Relaxed structures: R-3m Sb(0001) on P63mc BeO(10-10)

6 cells of Sb(0001) on 8 of BeO(10-10), with [1-210] along [0001]; the film is strained by +0.8% and −4.4% in the plane and +2.6% along its normal. The learned potential PET-MAD placed the film on the substrate, for up to three pairs of terminations. DFT then relaxed up to 6 Å on each side of the interface, with the rest of the substrate held and the rest of the film rigid, and the same atoms of each slab alone.

The interface (Be112O112Sb48), relaxed in r2SCAN+rVV10:
272
Lattice="0 4.3662 0 -21.5095 0 0 0 0 44.8" pbc="T T F"
O -18.822 2.743 7.027
O -16.133 2.743 7.027
O -13.445 2.743 7.027
O -10.756 2.743 7.027
O -8.067 2.743 7.027
O -5.379 2.743 7.027
O -2.69 2.743 7.027
O -0.001 2.743 7.027
Be -18.822 4.226 7.249
Be -16.134 4.226 7.249
Be -13.445 4.226 7.249
Be -10.756 4.226 7.249
Be -8.068 4.226 7.249
Be -5.379 4.226 7.249
Be -2.69 4.226 7.249
Be -0.002 4.226 7.249
O -20.167 0.538 7.726
O -17.478 0.538 7.726
O -14.79 0.538 7.726
O -12.101 0.538 7.726
O -9.412 0.538 7.726
O -6.724 0.538 7.726
O -4.035 0.538 7.726
O -1.346 0.538 7.726
Be -20.166 2.197 7.661
Be -17.477 2.197 7.661
Be -14.789 2.197 7.661
Be -12.1 2.197 7.661
Be -9.411 2.197 7.661
Be -6.723 2.197 7.661
Be -4.034 2.197 7.661
Be -1.345 2.197 7.661
O -20.166 2.722 9.319
O -17.478 2.722 9.319
O -14.789 2.722 9.319
O -12.1 2.722 9.319
O -9.412 2.722 9.319
O -6.723 2.722 9.319
O -4.034 2.722 9.319
O -1.345 2.722 9.319
Be -20.165 4.351 9.35
Be -17.477 4.351 9.35
Be -14.788 4.351 9.35
Be -12.099 4.351 9.35
Be -9.41 4.351 9.35
Be -6.722 4.351 9.35
Be -4.033 4.351 9.35
Be -1.344 4.351 9.35
O -18.821 0.537 10.077
O -16.132 0.537 10.077
O -13.444 0.537 10.077
O -10.755 0.537 10.077
O -8.066 0.537 10.077
O -5.377 0.537 10.077
O -2.689 0.537 10.077
O 0 0.537 10.077
Be -18.821 2.193 10.071
Be -16.133 2.193 10.071
Be -13.444 2.193 10.071
Be -10.755 2.193 10.071
Be -8.066 2.193 10.071
Be -5.378 2.193 10.071
Be -2.689 2.193 10.071
Be -0.001 2.193 10.071
Be -18.821 0 11.632
Be -16.132 0 11.632
Be -13.444 0 11.632
Be -10.755 0 11.632
Be -8.066 0 11.632
Be -5.377 0 11.632
Be -2.689 0 11.632
Be 0 0 11.632
O -18.821 2.716 11.632
O -16.132 2.716 11.632
O -13.444 2.716 11.632
O -10.755 2.716 11.632
O -8.066 2.716 11.632
O -5.377 2.716 11.632
O -2.689 2.716 11.632
O 0 2.716 11.632
O -20.165 0.533 12.408
O -17.477 0.533 12.408
O -14.788 0.533 12.408
O -12.099 0.533 12.408
O -9.41 0.533 12.408
O -6.722 0.533 12.408
O -4.033 0.533 12.408
O -1.344 0.533 12.408
Be -20.165 2.183 12.408
Be -17.477 2.183 12.408
Be -14.788 2.183 12.408
Be -12.099 2.183 12.408
Be -9.41 2.183 12.408
Be -6.722 2.183 12.408
Be -4.033 2.183 12.408
Be -1.344 2.183 12.408
Be -20.165 0 13.96
Be -17.477 0 13.96
Be -14.788 0 13.96
Be -12.099 0 13.96
Be -9.41 0 13.96
Be -6.722 0 13.96
Be -4.033 0 13.96
Be -1.344 0 13.96
O -20.165 2.716 13.96
O -17.477 2.716 13.96
O -14.788 2.716 13.96
O -12.099 2.716 13.96
O -9.41 2.716 13.96
O -6.722 2.716 13.96
O -4.033 2.716 13.96
O -1.344 2.716 13.96
O -18.821 0.533 14.736
O -16.132 0.533 14.736
O -13.443 0.533 14.736
O -10.755 0.533 14.736
O -8.066 0.533 14.736
O -5.377 0.533 14.736
O -2.689 0.533 14.736
O 0 0.533 14.736
Be -18.821 2.183 14.736
Be -16.132 2.183 14.736
Be -13.443 2.183 14.736
Be -10.755 2.183 14.736
Be -8.066 2.183 14.736
Be -5.377 2.183 14.736
Be -2.689 2.183 14.736
Be 0 2.183 14.736
Be -18.821 0 16.289
Be -16.132 0 16.289
Be -13.443 0 16.289
Be -10.755 0 16.289
Be -8.066 0 16.289
Be -5.377 0 16.289
Be -2.689 0 16.289
Be 0 0 16.289
O -18.821 2.716 16.289
O -16.132 2.716 16.289
O -13.443 2.716 16.289
O -10.755 2.716 16.289
O -8.066 2.716 16.289
O -5.377 2.716 16.289
O -2.689 2.716 16.289
O 0 2.716 16.289
O -20.165 0.533 17.065
O -17.477 0.533 17.065
O -14.788 0.533 17.065
O -12.099 0.533 17.065
O -9.41 0.533 17.065
O -6.722 0.533 17.065
O -4.033 0.533 17.065
O -1.344 0.533 17.065
Be -20.165 2.183 17.065
Be -17.477 2.183 17.065
Be -14.788 2.183 17.065
Be -12.099 2.183 17.065
Be -9.41 2.183 17.065
Be -6.722 2.183 17.065
Be -4.033 2.183 17.065
Be -1.344 2.183 17.065
Be -20.167 0.011 18.631
Be -17.477 0.011 18.63
Be -14.787 0.01 18.629
Be -12.1 0.01 18.63
Be -9.41 0.01 18.629
Be -6.722 0.01 18.63
Be -4.033 0.011 18.63
Be -1.343 0.011 18.631
O -20.165 2.718 18.623
O -17.477 2.717 18.627
O -14.788 2.718 18.623
O -12.099 2.718 18.623
O -9.41 2.717 18.625
O -6.722 2.717 18.624
O -4.033 2.718 18.625
O -1.344 2.718 18.623
O -18.823 0.537 19.38
O -16.131 0.536 19.378
O -13.443 0.536 19.381
O -10.755 0.537 19.382
O -8.068 0.536 19.379
O -5.376 0.536 19.377
O -2.687 0.538 19.382
O -0.001 0.537 19.384
Be -18.824 2.168 19.36
Be -16.129 2.167 19.361
Be -13.445 2.167 19.359
Be -10.755 2.169 19.355
Be -8.062 2.167 19.363
Be -5.381 2.167 19.363
Be -2.688 2.17 19.356
Be 0.001 2.169 19.359
Be -18.824 0.014 21.033
Be -16.128 0.013 21.032
Be -13.445 0.009 21.039
Be -10.755 0.015 21.038
Be -8.064 0.009 21.035
Be -5.379 0.01 21.03
Be -2.687 0.016 21.038
Be 0 0.01 21.046
O -18.826 2.72 20.987
O -16.127 2.72 20.988
O -13.442 2.716 20.976
O -10.756 2.721 20.981
O -8.066 2.717 20.984
O -5.379 2.718 20.985
O -2.685 2.722 20.982
O -0.001 2.717 20.977
Be -14.782 2.05 21.506
Be -12.101 2.05 21.477
Be -20.171 2.05 21.502
Be -17.476 2.06 21.473
Be -9.409 2.055 21.473
Be -6.722 2.051 21.525
Be -4.034 2.057 21.472
Be -1.341 2.051 21.482
O -17.476 0.571 21.65
O -6.72 0.547 21.651
O -20.162 0.554 21.675
O -14.79 0.552 21.667
O -12.1 0.56 21.671
O -9.408 0.568 21.671
O -4.035 0.57 21.663
O -1.346 0.561 21.682
Sb -3.195 3.977 24.649
Sb -21.139 1.897 24.682
Sb -13.972 1.909 24.682
Sb -6.81 1.94 24.656
Sb -17.555 3.966 24.675
Sb -10.401 3.991 24.663
Sb -18.72 1.801 26.23
Sb -11.549 1.829 26.238
Sb -4.379 1.817 26.194
Sb -15.137 4.071 26.218
Sb -7.976 4.099 26.195
Sb -0.794 4.06 26.223
Sb -16.256 1.857 28.584
Sb -9.085 1.859 28.582
Sb -1.917 1.857 28.581
Sb -19.84 4.022 28.58
Sb -12.672 4.023 28.581
Sb -5.5 4.023 28.579
Sb -20.999 1.849 30.125
Sb -13.829 1.849 30.125
Sb -6.659 1.849 30.125
Sb -17.414 4.032 30.125
Sb -10.244 4.032 30.125
Sb -3.074 4.032 30.125
Sb -18.639 1.848 32.445
Sb -11.47 1.848 32.445
Sb -4.3 1.848 32.445
Sb -15.054 4.031 32.445
Sb -7.885 4.031 32.445
Sb -0.715 4.031 32.445
Sb -16.201 1.849 33.973
Sb -9.031 1.849 33.973
Sb -1.861 1.849 33.973
Sb -19.785 4.032 33.973
Sb -12.616 4.032 33.973
Sb -5.446 4.032 33.973
Sb -20.903 1.848 36.358
Sb -13.734 1.848 36.358
Sb -6.564 1.848 36.358
Sb -17.319 4.031 36.358
Sb -10.149 4.031 36.358
Sb -2.979 4.031 36.358
Sb -18.474 1.847 37.895
Sb -11.305 1.847 37.895
Sb -4.135 1.847 37.895
Sb -14.889 4.03 37.895
Sb -7.72 4.03 37.895
Sb -0.55 4.03 37.895

The strained slab of R-3m Sb(0001) alone (Sb48), relaxed in r2SCAN+rVV10:
48
Lattice="0 4.3662 0 -21.5095 0 0 0 0 26.88" pbc="T T F"
Sb -21.132 1.872 6.808
Sb -13.961 1.873 6.808
Sb -6.792 1.874 6.809
Sb -17.547 4.055 6.808
Sb -10.377 4.057 6.808
Sb -3.207 4.056 6.809
Sb -18.713 1.872 8.358
Sb -11.543 1.874 8.358
Sb -4.372 1.873 8.358
Sb -15.127 4.056 8.358
Sb -7.958 4.057 8.358
Sb -0.788 4.056 8.358
Sb -16.24 1.872 10.736
Sb -9.07 1.872 10.736
Sb -1.9 1.872 10.736
Sb -19.825 4.055 10.736
Sb -12.655 4.055 10.736
Sb -5.486 4.055 10.736
Sb -20.984 1.872 12.279
Sb -13.814 1.872 12.279
Sb -6.644 1.872 12.279
Sb -17.399 4.055 12.279
Sb -10.229 4.055 12.279
Sb -3.059 4.055 12.279
Sb -18.624 1.872 14.599
Sb -11.455 1.872 14.599
Sb -4.285 1.872 14.599
Sb -15.039 4.055 14.599
Sb -7.87 4.055 14.599
Sb -0.7 4.055 14.599
Sb -16.186 1.873 16.128
Sb -9.016 1.873 16.128
Sb -1.846 1.873 16.128
Sb -19.77 4.056 16.128
Sb -12.601 4.056 16.128
Sb -5.431 4.056 16.128
Sb -20.888 1.872 18.512
Sb -13.719 1.872 18.512
Sb -6.549 1.872 18.512
Sb -17.303 4.055 18.512
Sb -10.134 4.055 18.512
Sb -2.964 4.055 18.512
Sb -18.459 1.871 20.05
Sb -11.29 1.871 20.05
Sb -4.12 1.871 20.05
Sb -14.874 4.054 20.05
Sb -7.705 4.054 20.05
Sb -0.535 4.054 20.05
